Relaxed structures: Fm-3m Ag(110) on Fddd Sc2Te3(001)

4 cells of Ag(110) on 1 of Sc2Te3(001), with [1-11] along [110]; the film is strained by +1.2% and +1.2% in the plane and −0.7% along its normal. The learned potential PET-MAD placed the film on the substrate, for up to three pairs of terminations. DFT then relaxed up to 6 Å on each side of the interface, with the rest of the substrate held and the rest of the film rigid, and the same atoms of each slab alone.

The interface (32 Ag, 16 Sc and 24 Te atoms), relaxed in r2SCAN+rVV10:
72
Lattice="7.1562 0 0 2.3884 6.7459 0 0 0 48" pbc="T T F"
Te 2.53 1.778 6.858
Te 7.02 4.969 6.854
Sc 4.773 3.379 7.403
Sc 3.577 0.004 8.901
Sc 8.35 3.374 8.901
Te 6.024 1.582 9.109
Te 3.517 5.167 9.109
Te 2.397 1.708 11.025
Te 7.152 5.039 11.025
Sc 4.773 3.376 11.095
Te 5.963 1.687 13.103
Sc 1.194 3.373 13.131
Te 3.581 5.059 13.103
Sc 0 0 15.17
Te 2.404 1.661 15.16
Sc 4.772 3.373 15.151
Te 7.141 5.085 15.16
Te 5.965 1.685 17.217
Sc 1.194 3.373 17.189
Te 3.58 5.061 17.217
Sc 0 0 19.312
Te 2.386 1.688 19.284
Te 7.159 5.058 19.284
Te 5.947 1.712 21.341
Sc 1.194 3.373 21.332
Te 3.598 5.034 21.341
Sc 3.578 0 21.351
Sc 0 0 23.37
Te 2.387 1.686 23.398
Te 7.158 5.06 23.398
Sc 3.583 0.002 25.448
Te 5.966 1.696 25.436
Te 3.592 5.05 25.435
Sc 0.01 0 27.442
Sc 4.781 3.374 27.449
Te 2.372 1.732 27.516
Te 7.194 5.014 27.509
Sc 3.598 0 29.426
Te 5.99 1.701 29.555
Te 3.593 5.054 29.556
Ag 1.262 0.903 31.281
Ag 3.569 2.525 31.282
Ag 6.062 4.233 31.284
Ag 8.362 5.863 31.277
Ag 3.622 0.008 32.609
Ag 6.014 1.696 32.713
Ag 1.241 3.382 32.695
Ag 3.623 5.068 32.709
Ag 1.243 0.849 34.105
Ag 3.633 2.538 34.106
Ag 6.011 4.228 34.106
Ag 8.399 5.917 34.104
Ag 3.629 0.011 35.505
Ag 6.013 1.696 35.526
Ag 1.245 3.384 35.531
Ag 3.634 5.073 35.524
Ag 1.246 0.856 36.946
Ag 3.632 2.542 36.946
Ag 6.018 4.229 36.946
Ag 8.405 5.915 36.946
Ag 3.635 0.016 38.352
Ag 6.021 1.702 38.352
Ag 1.251 3.389 38.352
Ag 3.637 5.075 38.352
Ag 1.246 0.857 39.849
Ag 3.633 2.543 39.849
Ag 6.019 4.229 39.849
Ag 8.405 5.916 39.849
Ag 3.63 0.013 41.139
Ag 6.016 1.7 41.139
Ag 1.246 3.386 41.139
Ag 3.632 5.073 41.139

The slab of Fddd Sc2Te3(001) alone (16 Sc and 24 Te atoms), relaxed in r2SCAN+rVV10:
40
Lattice="7.1562 0 0 2.3884 6.7459 0 0 0 35.84" pbc="T T F"
Te 2.53 1.778 6.529
Te 7.02 4.969 6.524
Sc 4.773 3.379 7.074
Sc 3.577 0.004 8.572
Sc 8.35 3.374 8.572
Te 6.024 1.582 8.779
Te 3.517 5.167 8.78
Te 2.397 1.708 10.695
Te 7.152 5.039 10.696
Sc 4.773 3.376 10.766
Te 5.963 1.687 12.773
Sc 1.194 3.373 12.802
Te 3.581 5.059 12.773
Sc 0 0 14.84
Te 2.404 1.661 14.831
Sc 4.772 3.373 14.821
Te 7.141 5.085 14.831
Te 5.965 1.685 16.888
Sc 1.194 3.373 16.86
Te 3.58 5.061 16.888
Sc 0 0 18.983
Te 2.386 1.688 18.955
Te 7.159 5.058 18.955
Sc 3.578 0 21.021
Te 5.947 1.712 21.012
Sc 1.194 3.373 21.002
Te 3.598 5.034 21.012
Sc 0 0 23.041
Te 2.387 1.686 23.069
Te 7.158 5.06 23.069
Sc 5.965 6.744 25.08
Te 5.959 1.666 25.152
Te 3.582 5.076 25.152
Te 2.327 1.783 27.084
Te 7.212 4.958 27.084
Sc 4.769 3.371 27.276
Sc 9.541 6.744 27.264
Sc 5.963 6.744 28.81
Te 5.814 1.587 29.318
Te 3.725 5.154 29.318

The strained slab of Fm-3m Ag(110) alone (32 Ag atoms), relaxed in r2SCAN+rVV10:
32
Lattice="7.1562 0 0 2.3884 6.7459 0 0 0 23.04" pbc="T T F"
Ag 1.257 0.86 6.608
Ag 3.643 2.544 6.608
Ag 6.032 4.229 6.607
Ag 8.42 5.919 6.609
Ag 3.643 0.013 7.896
Ag 6.028 1.701 7.9
Ag 1.261 3.389 7.898
Ag 3.649 5.073 7.898
Ag 1.26 0.859 9.4
Ag 3.645 2.545 9.402
Ag 6.031 4.232 9.402
Ag 8.415 5.916 9.402
Ag 3.642 0.014 10.798
Ag 6.027 1.699 10.799
Ag 1.257 3.385 10.799
Ag 3.643 5.073 10.8
Ag 1.255 0.855 12.24
Ag 3.641 2.541 12.24
Ag 6.027 4.228 12.24
Ag 8.414 5.914 12.24
Ag 3.644 0.015 13.645
Ag 6.03 1.701 13.645
Ag 1.26 3.388 13.645
Ag 3.646 5.074 13.645
Ag 1.255 0.856 15.142
Ag 3.642 2.542 15.142
Ag 6.028 4.229 15.142
Ag 8.414 5.915 15.142
Ag 3.639 0.013 16.433
Ag 6.025 1.699 16.433
Ag 1.255 3.386 16.433
Ag 3.641 5.072 16.433
